Relaxed structures from a DFT study of a neutral C atom on Si's site in clean Si(001)-2×1, strained by +1.5% in its plane

They can include metastable forms, forms that only their symmetry keeps from distorting, and reference structures, such as a clean host or a free molecule. Many lattices were held, and may come from another functional. Learned potentials proposed many of the starting structures, and made any amorphous part.

A slab (1 C, 32 H and 223 Si atoms), relaxed in r2SCAN+rVV10 with the first 64 atoms held:
256
Lattice="15.6054 0 0 0 15.6054 0 0 0 30" pbc="T T F"
H 1.144 1.951 6
H 2.758 1.951 6
H 5.045 1.951 6
H 6.659 1.951 6
H 8.946 1.951 6
H 10.56 1.951 6
H 12.848 1.951 6
H 14.462 1.951 6
H 1.144 5.852 6
H 2.758 5.852 6
H 5.045 5.852 6
H 6.659 5.852 6
H 8.946 5.852 6
H 10.56 5.852 6
H 12.848 5.852 6
H 14.462 5.852 6
H 1.144 9.753 6
H 2.758 9.753 6
H 5.045 9.753 6
H 6.659 9.753 6
H 8.946 9.753 6
H 10.56 9.753 6
H 12.848 9.753 6
H 14.462 9.753 6
H 1.144 13.655 6
H 2.758 13.655 6
H 5.045 13.655 6
H 6.659 13.655 6
H 8.946 13.655 6
H 10.56 13.655 6
H 12.848 13.655 6
H 14.462 13.655 6
Si 0 1.951 6.955
Si 3.901 1.951 6.955
Si 7.803 1.951 6.955
Si 11.704 1.951 6.955
Si 0 5.852 6.955
Si 3.901 5.852 6.955
Si 7.803 5.852 6.955
Si 11.704 5.852 6.955
Si 0 9.753 6.955
Si 3.901 9.753 6.955
Si 7.803 9.753 6.955
Si 11.704 9.753 6.955
Si 0 13.655 6.955
Si 3.901 13.655 6.955
Si 7.803 13.655 6.955
Si 11.704 13.655 6.955
Si 0 0 8.3
Si 3.901 0 8.3
Si 7.803 0 8.3
Si 11.704 0 8.3
Si 0 3.901 8.3
Si 3.901 3.901 8.3
Si 7.803 3.901 8.3
Si 11.704 3.901 8.3
Si 0 7.803 8.3
Si 3.901 7.803 8.3
Si 7.803 7.803 8.3
Si 11.704 7.803 8.3
Si 0 11.704 8.3
Si 3.901 11.704 8.3
Si 7.803 11.704 8.3
Si 11.704 11.704 8.3
Si 1.951 0 9.637
Si 5.852 0 9.647
Si 9.754 0 9.638
Si 13.655 0 9.647
Si 1.95 3.902 9.638
Si 5.851 3.901 9.648
Si 9.753 3.901 9.639
Si 13.655 3.901 9.648
Si 1.951 7.803 9.639
Si 5.852 7.803 9.648
Si 9.754 7.803 9.639
Si 13.655 7.803 9.648
Si 1.95 11.704 9.638
Si 5.852 11.704 9.648
Si 9.753 11.704 9.639
Si 13.655 11.705 9.648
Si 1.951 1.95 10.976
Si 5.851 1.95 10.994
Si 9.753 1.95 10.978
Si 13.655 1.949 10.995
Si 1.95 5.852 10.979
Si 5.851 5.852 10.996
Si 9.752 5.852 10.979
Si 13.654 5.851 10.995
Si 1.95 9.754 10.979
Si 5.851 9.754 10.995
Si 9.752 9.754 10.98
Si 13.654 9.754 10.995
Si 1.951 13.655 10.976
Si 5.851 13.655 10.994
Si 9.753 13.655 10.978
Si 13.656 13.656 10.995
Si 0.012 1.948 12.328
Si 3.89 1.95 12.329
Si 7.811 1.949 12.329
Si 11.694 1.95 12.329
Si 0.009 5.851 12.331
Si 3.89 5.851 12.331
Si 7.811 5.851 12.331
Si 11.694 5.851 12.331
Si 0.009 9.754 12.331
Si 3.89 9.754 12.331
Si 7.811 9.754 12.331
Si 11.694 9.755 12.331
Si 0.012 13.658 12.329
Si 3.89 13.656 12.329
Si 7.811 13.656 12.329
Si 11.694 13.656 12.329
Si 0.018 0 13.677
Si 3.883 0 13.675
Si 7.811 0 13.676
Si 11.687 0 13.674
Si 0.018 3.896 13.671
Si 3.889 3.899 13.673
Si 7.819 3.898 13.672
Si 11.694 3.899 13.674
Si 0.01 7.803 13.675
Si 3.883 7.803 13.675
Si 7.811 7.802 13.675
Si 11.685 7.803 13.673
Si 0.018 11.709 13.671
Si 3.889 11.707 13.674
Si 7.819 11.707 13.673
Si 11.694 11.707 13.674
Si 5.844 0 14.991
Si 9.748 0 15.048
Si 13.654 0 14.984
Si 1.952 3.897 15.047
Si 5.855 3.896 14.986
Si 9.757 3.897 15.045
Si 13.663 3.895 14.986
Si 1.946 7.803 15.048
Si 5.845 7.803 14.991
Si 9.748 7.803 15.046
Si 13.648 7.803 14.988
Si 1.952 11.709 15.047
Si 5.855 11.709 14.986
Si 9.757 11.709 15.045
Si 13.663 11.711 14.986
Si 1.952 0 15.057
Si 5.85 1.95 16.324
Si 13.658 1.945 16.32
Si 5.849 5.845 16.317
Si 13.656 5.847 16.313
Si 5.849 9.76 16.317
Si 13.656 9.76 16.313
Si 5.85 13.656 16.323
Si 13.658 13.662 16.32
Si 9.752 1.949 16.404
Si 1.956 1.953 16.414
Si 1.948 5.847 16.398
Si 9.751 5.847 16.396
Si 1.948 9.759 16.398
Si 9.751 9.758 16.396
Si 1.956 13.653 16.414
Si 9.752 13.657 16.405
Si 7.757 1.947 17.708
Si 11.75 1.941 17.701
Si 15.562 1.947 17.71
Si 3.952 1.958 17.721
Si 3.94 5.844 17.699
Si 7.757 5.846 17.698
Si 11.747 5.841 17.691
Si 15.56 5.85 17.702
Si 3.94 9.761 17.699
Si 7.758 9.759 17.698
Si 11.747 9.764 17.692
Si 15.561 9.756 17.702
Si 3.951 13.647 17.721
Si 7.757 13.658 17.708
Si 11.75 13.663 17.702
Si 15.562 13.659 17.71
Si 7.722 3.897 19.048
Si 11.744 3.89 19.04
Si 15.525 3.901 19.047
Si 3.973 7.803 19.02
Si 7.757 7.802 19.024
Si 11.785 7.802 19.009
Si 15.572 7.803 19.044
Si 7.722 11.707 19.048
Si 11.745 11.715 19.04
Si 15.524 11.705 19.047
Si 3.989 0 19.053
Si 7.768 0 19.059
Si 11.778 0 19.059
Si 15.566 0.001 19.063
Si 3.954 3.913 19.072
Si 3.954 11.693 19.072
Si 9.785 7.803 20.21
Si 1.985 0.001 20.267
Si 9.777 0 20.286
Si 9.73 3.845 20.252
Si 1.921 3.904 20.264
Si 1.985 7.803 20.258
Si 1.921 11.703 20.264
Si 9.73 11.76 20.253
Si 5.883 0 20.523
Si 13.674 0.001 20.528
Si 5.85 3.926 20.548
Si 13.623 3.894 20.512
Si 5.856 7.803 20.475
Si 13.67 7.803 20.486
Si 5.849 11.678 20.547
Si 13.624 11.711 20.511
Si 9.722 5.827 21.482
Si 9.723 9.778 21.482
Si 9.742 1.936 21.609
Si 1.948 1.954 21.577
Si 1.952 5.854 21.576
Si 1.953 9.752 21.576
Si 1.947 13.654 21.577
Si 9.743 13.669 21.609
Si 5.852 1.955 21.912
Si 13.642 1.954 21.921
Si 5.883 5.909 21.923
Si 13.66 5.863 21.882
Si 5.884 9.696 21.922
Si 13.659 9.742 21.882
Si 5.852 13.649 21.911
Si 13.642 13.652 21.922
Si 11.55 5.831 23.028
Si 11.549 9.774 23.029
Si 3.776 1.854 23.115
Si 0.119 2.054 23.117
Si 7.907 2.082 23.141
Si 0.118 5.749 23.113
Si 3.789 5.966 23.114
Si 8.009 6.082 23.077
Si 8.01 9.524 23.078
Si 3.789 9.638 23.114
Si 0.119 9.853 23.111
Si 0.119 13.55 23.118
Si 7.907 13.521 23.141
Si 3.776 13.752 23.114
Si 11.572 1.83 23.153
Si 11.572 13.774 23.153
C 8.634 7.802 23.571
Si 10.433 7.803 23.609
Si 0.996 -0.001 23.844
Si 10.614 3.847 23.811
Si 2.908 3.913 23.84
Si 0.991 7.8 23.84
Si 2.91 11.692 23.838
Si 10.612 11.758 23.813
Si 8.785 -0.001 23.871
Si 8.424 4.062 24.412
Si 8.422 11.543 24.416
Si 3.221 0 24.521
Si 0.679 3.904 24.527
Si 3.21 7.802 24.529
Si 0.681 11.698 24.524
Si 11.013 0 24.568

A slab (1 C, 32 H and 223 Si atoms), relaxed in r2SCAN+rVV10 with the first 64 atoms held:
256
Lattice="15.6054 0 0 0 15.6054 0 0 0 30" pbc="T T F"
H 1.144 1.951 6
H 2.758 1.951 6
H 5.045 1.951 6
H 6.659 1.951 6
H 8.946 1.951 6
H 10.56 1.951 6
H 12.848 1.951 6
H 14.462 1.951 6
H 1.144 5.852 6
H 2.758 5.852 6
H 5.045 5.852 6
H 6.659 5.852 6
H 8.946 5.852 6
H 10.56 5.852 6
H 12.848 5.852 6
H 14.462 5.852 6
H 1.144 9.753 6
H 2.758 9.753 6
H 5.045 9.753 6
H 6.659 9.753 6
H 8.946 9.753 6
H 10.56 9.753 6
H 12.848 9.753 6
H 14.462 9.753 6
H 1.144 13.655 6
H 2.758 13.655 6
H 5.045 13.655 6
H 6.659 13.655 6
H 8.946 13.655 6
H 10.56 13.655 6
H 12.848 13.655 6
H 14.462 13.655 6
Si 0 1.951 6.955
Si 3.901 1.951 6.955
Si 7.803 1.951 6.955
Si 11.704 1.951 6.955
Si 0 5.852 6.955
Si 3.901 5.852 6.955
Si 7.803 5.852 6.955
Si 11.704 5.852 6.955
Si 0 9.753 6.955
Si 3.901 9.753 6.955
Si 7.803 9.753 6.955
Si 11.704 9.753 6.955
Si 0 13.655 6.955
Si 3.901 13.655 6.955
Si 7.803 13.655 6.955
Si 11.704 13.655 6.955
Si 0 0 8.3
Si 3.901 0 8.3
Si 7.803 0 8.3
Si 11.704 0 8.3
Si 0 3.901 8.3
Si 3.901 3.901 8.3
Si 7.803 3.901 8.3
Si 11.704 3.901 8.3
Si 0 7.803 8.3
Si 3.901 7.803 8.3
Si 7.803 7.803 8.3
Si 11.704 7.803 8.3
Si 0 11.704 8.3
Si 3.901 11.704 8.3
Si 7.803 11.704 8.3
Si 11.704 11.704 8.3
Si 1.95 0 9.637
Si 5.851 0 9.647
Si 9.753 0 9.638
Si 13.655 0 9.647
Si 1.951 3.902 9.638
Si 5.852 3.901 9.648
Si 9.754 3.901 9.639
Si 13.655 3.9 9.648
Si 1.95 7.803 9.638
Si 5.851 7.803 9.648
Si 9.753 7.802 9.639
Si 13.655 7.802 9.648
Si 1.951 11.704 9.638
Si 5.852 11.704 9.648
Si 9.754 11.704 9.639
Si 13.655 11.704 9.648
Si 5.85 1.95 10.995
Si 9.753 1.949 10.979
Si 13.656 1.949 10.995
Si 1.95 1.951 10.976
Si 1.95 5.852 10.978
Si 5.851 5.851 10.995
Si 9.754 5.851 10.979
Si 13.656 5.851 10.995
Si 1.95 9.754 10.977
Si 5.851 9.754 10.995
Si 9.754 9.754 10.979
Si 13.656 9.754 10.995
Si 1.951 13.655 10.976
Si 5.851 13.655 10.995
Si 9.753 13.655 10.979
Si 13.656 13.656 10.995
Si 0.012 1.948 12.33
Si 3.888 1.949 12.329
Si 7.811 1.949 12.329
Si 11.695 1.948 12.33
Si 0.011 5.85 12.331
Si 3.89 5.852 12.33
Si 7.812 5.85 12.33
Si 11.695 5.851 12.33
Si 0.011 9.754 12.331
Si 3.89 9.754 12.33
Si 7.812 9.754 12.33
Si 11.695 9.754 12.33
Si 0.013 13.656 12.33
Si 3.889 13.656 12.329
Si 7.811 13.655 12.329
Si 11.695 13.656 12.329
Si 0.025 -0.001 13.677
Si 3.885 0 13.674
Si 7.818 -0.001 13.674
Si 11.696 -0.001 13.676
Si 0.012 3.897 13.674
Si 3.881 3.9 13.672
Si 7.81 3.898 13.674
Si 11.687 3.899 13.672
Si 0.02 7.802 13.673
Si 3.889 7.803 13.674
Si 7.82 7.802 13.672
Si 11.696 7.803 13.674
Si 0.012 11.707 13.674
Si 3.881 11.706 13.673
Si 7.81 11.705 13.674
Si 11.687 11.706 13.672
Si 5.85 -0.001 14.984
Si 9.757 -0.001 15.047
Si 13.667 -0.001 14.987
Si 1.946 3.898 15.05
Si 5.842 3.897 14.986
Si 9.749 3.896 15.044
Si 13.651 3.895 14.986
Si 5.855 7.802 14.985
Si 9.758 7.802 15.044
Si 13.663 7.802 14.987
Si 1.945 11.707 15.05
Si 5.842 11.707 14.987
Si 9.749 11.707 15.044
Si 13.651 11.708 14.986
Si 1.957 -0.001 15.061
Si 1.954 7.802 15.05
Si 5.845 1.945 16.318
Si 13.66 1.946 16.321
Si 5.847 5.85 16.314
Si 13.659 5.846 16.314
Si 5.847 9.754 16.314
Si 13.659 9.757 16.314
Si 5.845 13.658 16.318
Si 13.66 13.657 16.321
Si 9.753 1.948 16.403
Si 1.954 1.954 16.417
Si 1.948 5.849 16.403
Si 9.754 5.848 16.394
Si 1.947 9.756 16.403
Si 9.754 9.756 16.395
Si 1.953 13.65 16.418
Si 9.753 13.655 16.404
Si 7.752 1.943 17.697
Si 11.752 1.942 17.701
Si 3.952 1.953 17.722
Si 15.561 1.954 17.716
Si 3.942 5.849 17.702
Si 7.758 5.846 17.691
Si 11.751 5.845 17.692
Si 15.56 5.85 17.708
Si 3.942 9.755 17.702
Si 7.758 9.758 17.691
Si 11.751 9.757 17.692
Si 15.56 9.755 17.708
Si 3.951 13.65 17.722
Si 7.752 13.661 17.698
Si 11.752 13.66 17.701
Si 15.561 13.65 17.717
Si 7.718 -0.001 19.049
Si 7.757 3.894 19.033
Si 11.796 3.894 19.034
Si 3.923 7.802 19.038
Si 7.719 7.802 19.02
Si 11.745 7.801 19.022
Si 15.513 7.802 19.047
Si 7.757 11.71 19.033
Si 11.797 11.708 19.034
Si 3.942 -0.001 19.064
Si 15.519 0 19.054
Si 4 3.912 19.063
Si 15.568 3.907 19.064
Si 3.999 11.692 19.063
Si 15.567 11.697 19.065
Si 11.734 15.604 19.058
Si 9.781 3.849 20.218
Si 9.727 7.801 20.217
Si 9.781 11.752 20.218
Si 1.917 -0.001 20.268
Si 1.99 3.904 20.268
Si 1.91 7.803 20.262
Si 1.989 11.7 20.268
Si 9.714 15.604 20.278
Si 5.903 3.92 20.538
Si 13.673 3.91 20.529
Si 5.817 7.8 20.479
Si 13.614 7.801 20.512
Si 5.903 11.681 20.538
Si 13.674 11.693 20.53
Si 5.832 15.602 20.527
Si 13.622 15.603 20.522
Si 9.773 5.807 21.477
Si 9.773 9.794 21.477
Si 9.748 1.947 21.582
Si 1.952 1.952 21.579
Si 1.953 5.855 21.581
Si 1.952 9.749 21.582
Si 1.952 13.652 21.579
Si 9.748 13.655 21.582
Si 5.861 1.958 21.913
Si 13.649 1.953 21.912
Si 5.888 5.901 21.919
Si 13.629 5.868 21.924
Si 5.888 9.7 21.919
Si 13.629 9.735 21.926
Si 5.86 13.642 21.914
Si 13.649 13.65 21.913
Si 0.122 1.851 23.118
Si 7.932 1.906 23.127
Si 3.783 2.053 23.115
Si 11.571 2.054 23.117
Si 11.514 5.747 23.096
Si 3.795 5.765 23.114
Si 0.115 5.957 23.119
Si 8.018 6.137 23.06
Si 8.018 9.463 23.061
Si 0.114 9.643 23.121
Si 3.795 9.837 23.114
Si 11.514 9.856 23.097
Si 3.783 13.548 23.116
Si 11.572 13.548 23.118
Si 0.123 13.749 23.118
Si 7.932 13.692 23.125
C 8.712 7.8 23.602
Si 10.513 7.801 23.716
Si 1 3.906 23.844
Si 2.894 7.801 23.85
Si 0.999 11.692 23.845
Si 2.909 15.603 23.844
Si 10.696 15.603 23.837
Si 8.806 4.009 23.864
Si 8.807 11.59 23.864
Si 3.23 3.909 24.516
Si 11.021 3.909 24.515
Si 0.669 7.799 24.539
Si 3.229 11.692 24.517
Si 11.023 11.693 24.518
Si 0.683 15.603 24.521
Si 8.48 15.602 24.493

A slab (1 C, 32 H and 223 Si atoms), relaxed in r2SCAN+rVV10 with the first 64 atoms held:
256
Lattice="15.6054 0 0 0 15.6054 0 0 0 30" pbc="T T F"
H 1.144 1.951 6
H 2.758 1.951 6
H 5.045 1.951 6
H 6.659 1.951 6
H 8.946 1.951 6
H 10.56 1.951 6
H 12.848 1.951 6
H 14.462 1.951 6
H 1.144 5.852 6
H 2.758 5.852 6
H 5.045 5.852 6
H 6.659 5.852 6
H 8.946 5.852 6
H 10.56 5.852 6
H 12.848 5.852 6
H 14.462 5.852 6
H 1.144 9.753 6
H 2.758 9.753 6
H 5.045 9.753 6
H 6.659 9.753 6
H 8.946 9.753 6
H 10.56 9.753 6
H 12.848 9.753 6
H 14.462 9.753 6
H 1.144 13.655 6
H 2.758 13.655 6
H 5.045 13.655 6
H 6.659 13.655 6
H 8.946 13.655 6
H 10.56 13.655 6
H 12.848 13.655 6
H 14.462 13.655 6
Si 0 1.951 6.955
Si 3.901 1.951 6.955
Si 7.803 1.951 6.955
Si 11.704 1.951 6.955
Si 0 5.852 6.955
Si 3.901 5.852 6.955
Si 7.803 5.852 6.955
Si 11.704 5.852 6.955
Si 0 9.753 6.955
Si 3.901 9.753 6.955
Si 7.803 9.753 6.955
Si 11.704 9.753 6.955
Si 0 13.655 6.955
Si 3.901 13.655 6.955
Si 7.803 13.655 6.955
Si 11.704 13.655 6.955
Si 0 0 8.3
Si 3.901 0 8.3
Si 7.803 0 8.3
Si 11.704 0 8.3
Si 0 3.901 8.3
Si 3.901 3.901 8.3
Si 7.803 3.901 8.3
Si 11.704 3.901 8.3
Si 0 7.803 8.3
Si 3.901 7.803 8.3
Si 7.803 7.803 8.3
Si 11.704 7.803 8.3
Si 0 11.704 8.3
Si 3.901 11.704 8.3
Si 7.803 11.704 8.3
Si 11.704 11.704 8.3
Si 1.95 -0.002 9.639
Si 5.852 -0.001 9.647
Si 9.754 -0.001 9.639
Si 13.656 0 9.647
Si 1.95 3.901 9.639
Si 5.851 3.901 9.648
Si 9.753 3.901 9.638
Si 13.655 3.902 9.647
Si 1.95 7.802 9.639
Si 5.852 7.803 9.648
Si 9.754 7.803 9.638
Si 13.655 7.803 9.647
Si 1.949 11.704 9.639
Si 5.852 11.704 9.647
Si 9.754 11.705 9.639
Si 13.656 11.704 9.648
Si 1.948 1.949 10.978
Si 5.851 1.95 10.994
Si 9.755 1.95 10.978
Si 13.655 1.951 10.993
Si 1.949 5.852 10.978
Si 5.852 5.852 10.994
Si 9.755 5.853 10.978
Si 13.656 5.852 10.994
Si 1.948 9.753 10.978
Si 5.851 9.754 10.995
Si 9.755 9.754 10.978
Si 13.655 9.753 10.994
Si 1.945 13.653 10.981
Si 5.852 13.654 10.995
Si 9.756 13.655 10.98
Si 13.658 13.655 10.996
Si 3.888 1.949 12.327
Si 7.813 1.949 12.328
Si 0.007 1.951 12.331
Si 11.697 1.95 12.328
Si 0.008 5.852 12.332
Si 3.889 5.852 12.328
Si 7.813 5.853 12.328
Si 11.696 5.852 12.329
Si 0.007 9.752 12.332
Si 3.889 9.755 12.328
Si 7.813 9.754 12.328
Si 11.697 9.754 12.329
Si 0.007 13.655 12.341
Si 3.888 13.653 12.327
Si 7.814 13.654 12.33
Si 11.699 13.653 12.33
Si 0.005 0.006 13.683
Si 7.813 0 13.673
Si 11.691 0 13.672
Si 0.017 3.901 13.675
Si 3.888 3.9 13.669
Si 7.823 3.9 13.668
Si 11.698 3.901 13.672
Si 0.007 7.803 13.678
Si 3.881 7.804 13.67
Si 7.813 7.804 13.672
Si 11.689 7.803 13.671
Si 0.014 11.698 13.682
Si 3.888 11.704 13.673
Si 7.823 11.704 13.673
Si 11.7 11.702 13.674
Si 3.877 15.603 13.669
Si 13.644 0.002 15.001
Si 1.955 3.903 15.046
Si 5.856 3.899 14.976
Si 9.762 3.899 15.041
Si 13.661 3.9 14.992
Si 1.945 7.806 15.047
Si 5.844 7.804 14.981
Si 9.752 7.804 15.042
Si 13.647 7.8 14.994
Si 5.856 11.704 14.982
Si 9.764 11.705 15.043
Si 13.658 11.694 15.002
Si 5.839 15.602 14.977
Si 9.755 15.603 15.042
Si 1.945 0.007 15.052
Si 1.954 11.703 15.052
Si 5.844 1.947 16.304
Si 13.652 1.957 16.335
Si 5.851 5.85 16.304
Si 13.654 5.849 16.324
Si 13.652 9.74 16.341
Si 5.853 9.755 16.314
Si 5.847 13.654 16.311
Si 13.649 13.65 16.328
Si 9.76 1.948 16.393
Si 1.958 1.96 16.411
Si 1.951 5.854 16.398
Si 9.757 5.851 16.392
Si 1.957 9.752 16.409
Si 9.762 9.755 16.395
Si 1.938 13.659 16.401
Si 9.758 13.654 16.399
Si 7.758 1.931 17.669
Si 3.956 1.974 17.715
Si 11.739 1.958 17.72
Si 15.568 1.954 17.711
Si 7.76 5.849 17.681
Si 11.743 5.847 17.706
Si 3.948 5.856 17.693
Si 15.566 5.854 17.704
Si 11.737 9.74 17.725
Si 15.57 9.749 17.716
Si 3.955 9.752 17.71
Si 7.768 9.762 17.686
Si 11.744 13.647 17.715
Si 3.934 13.665 17.688
Si 7.76 13.654 17.688
Si 15.552 13.656 17.715
Si 3.979 0.008 19.03
Si 11.786 -0.001 19.05
Si 7.714 3.879 18.993
Si 15.537 3.908 19.049
Si 4.009 7.79 19.046
Si 7.781 7.806 19.012
Si 3.923 11.719 19.032
Si 7.718 11.709 19.031
Si 7.767 15.601 19.03
Si 15.562 0.004 19.059
Si 3.964 3.935 19.068
Si 11.724 3.914 19.073
Si 11.782 7.779 19.065
Si 15.594 7.796 19.058
Si 11.726 11.694 19.066
Si 15.505 11.701 19.057
Si 1.982 0.008 20.257
Si 1.938 3.923 20.267
Si 9.672 3.853 20.253
Si 9.763 7.726 20.272
Si 2.016 7.796 20.27
Si 1.909 11.713 20.257
Si 9.703 11.68 20.275
Si 9.779 15.575 20.251
Si 5.876 0.011 20.483
Si 13.674 0.01 20.53
Si 5.883 3.941 20.516
Si 13.636 3.901 20.507
Si 5.925 7.795 20.497
Si 13.698 7.802 20.505
Si 5.813 11.735 20.479
Si 13.609 11.695 20.54
Si 9.736 1.903 21.567
Si 1.957 1.962 21.561
Si 9.584 5.765 21.614
Si 2.057 5.857 21.608
Si 9.721 9.701 21.557
Si 1.947 9.76 21.562
Si 9.74 13.633 21.576
Si 1.94 13.664 21.573
Si 5.818 9.777 21.831
Si 5.844 1.964 21.854
Si 13.649 1.971 21.923
Si 6.197 5.882 21.934
Si 13.69 5.854 21.877
Si 13.633 9.725 21.927
Si 5.838 13.678 21.881
Si 13.635 13.66 21.92
C 8.001 5.902 22.806
Si 11.574 5.922 23.034
Si 7.853 9.786 23.042
Si 3.79 1.872 23.081
Si 11.552 1.862 23.118
Si 0.14 2.069 23.111
Si 7.873 2.211 23.078
Si 0.175 5.754 23.119
Si 3.989 5.962 23.131
Si 11.519 9.596 23.106
Si 3.783 9.675 23.084
Si 0.129 9.841 23.115
Si 0.114 13.56 23.119
Si 7.909 13.637 23.081
Si 3.775 13.78 23.102
Si 11.553 13.771 23.124
Si 8.657 7.576 23.498
Si 1.006 0.009 23.833
Si 8.775 0.165 23.831
Si 2.988 3.949 23.828
Si 10.645 3.948 23.759
Si 1.051 7.798 23.842
Si 2.909 11.724 23.829
Si 10.692 11.689 23.806
Si 8.33 4.367 24.119
Si 10.811 7.695 24.409
Si 8.477 11.687 24.375
Si 3.235 0.029 24.506
Si 10.998 0.03 24.535
Si 0.751 3.912 24.523
Si 3.292 7.815 24.494
Si 0.683 11.703 24.514
